Relaxed structures: P63/mmc Hf(0001) on R-3m Ba3V2O8(0001)

3 cells of Hf(0001) on 1 of Ba3V2O8(0001), with [01-10] along [1-210]; the film is strained by +4.3% and +4.3% in the plane and −1.7% along its normal. The learned potential PET-MAD placed the film on the substrate, for up to three pairs of terminations. DFT then relaxed up to 6 Å on each side of the interface, with the rest of the substrate held and the rest of the film rigid, and the same atoms of each slab alone.

The interface (Ba9Hf15O24V6), relaxed in r2SCAN+rVV10:
54
Lattice="5.7508 0 0 -2.8754 4.9803 0 0 0 44.8" pbc="T T F"
Ba -2.87 4.979 6.817
O 2.853 0.064 7.265
O 4.268 2.442 7.275
O 1.503 2.477 7.279
V 2.876 1.658 7.866
O 2.874 4.974 9.283
Ba 0.001 3.327 9.356
O 2.877 1.642 9.578
V 0 0 10.993
O 0 1.615 11.56
O -1.476 4.173 11.56
O 1.476 4.173 11.56
Ba 2.875 1.66 12.134
Ba 0 3.32 13.766
O 1.399 0.808 14.34
O 4.352 0.808 14.34
O 2.875 3.365 14.34
V 0 0 14.924
O 0 3.32 16.369
Ba 2.875 1.66 16.498
O 0 0 16.627
V 0 3.32 18.072
O -1.399 2.512 18.655
O 1.399 2.512 18.655
O 0 4.936 18.655
Ba 0 0 19.23
Ba 2.875 1.66 20.861
O 0 1.705 21.436
O -1.399 4.128 21.436
O 1.399 4.128 21.436
V -0.009 3.314 21.994
Ba 0.289 0.138 23.628
O 2.626 1.566 23.555
O -0.259 3.197 23.682
V 3.175 1.793 25.191
Ba 0.356 3.466 26.042
O 4.594 1.012 26.203
O 3.212 3.396 26.221
O 1.87 1.02 26.354
Hf 0.361 0.163 27.627
Hf 3.279 1.837 27.958
Hf 0.355 3.463 28.872
Hf 4.346 0.442 30.616
Hf 1.508 1.531 30.614
Hf -1.881 3.46 30.624
Hf 0.357 0.148 33.046
Hf 3.233 1.808 33.046
Hf 0.357 3.469 33.046
Hf 4.19 0.145 35.572
Hf 1.314 1.806 35.572
Hf -1.561 3.466 35.572
Hf 0.353 0.146 37.932
Hf 3.228 1.806 37.932
Hf 0.353 3.466 37.932

The strained slab of P63/mmc Hf(0001) alone (Hf15), relaxed in r2SCAN+rVV10:
15
Lattice="5.7508 0 0 -2.8754 4.9803 0 0 0 23.04" pbc="T T F"
Hf 0.311 0.114 6.723
Hf 3.186 1.775 6.726
Hf 0.31 3.435 6.724
Hf 4.145 0.112 9.034
Hf 1.267 1.773 9.034
Hf -1.607 3.435 9.036
Hf 0.303 0.1 11.521
Hf 3.178 1.76 11.521
Hf 0.303 3.42 11.521
Hf 4.135 0.097 14.047
Hf 1.26 1.757 14.047
Hf -1.616 3.418 14.047
Hf 0.298 0.097 16.407
Hf 3.173 1.758 16.407
Hf 0.298 3.418 16.407
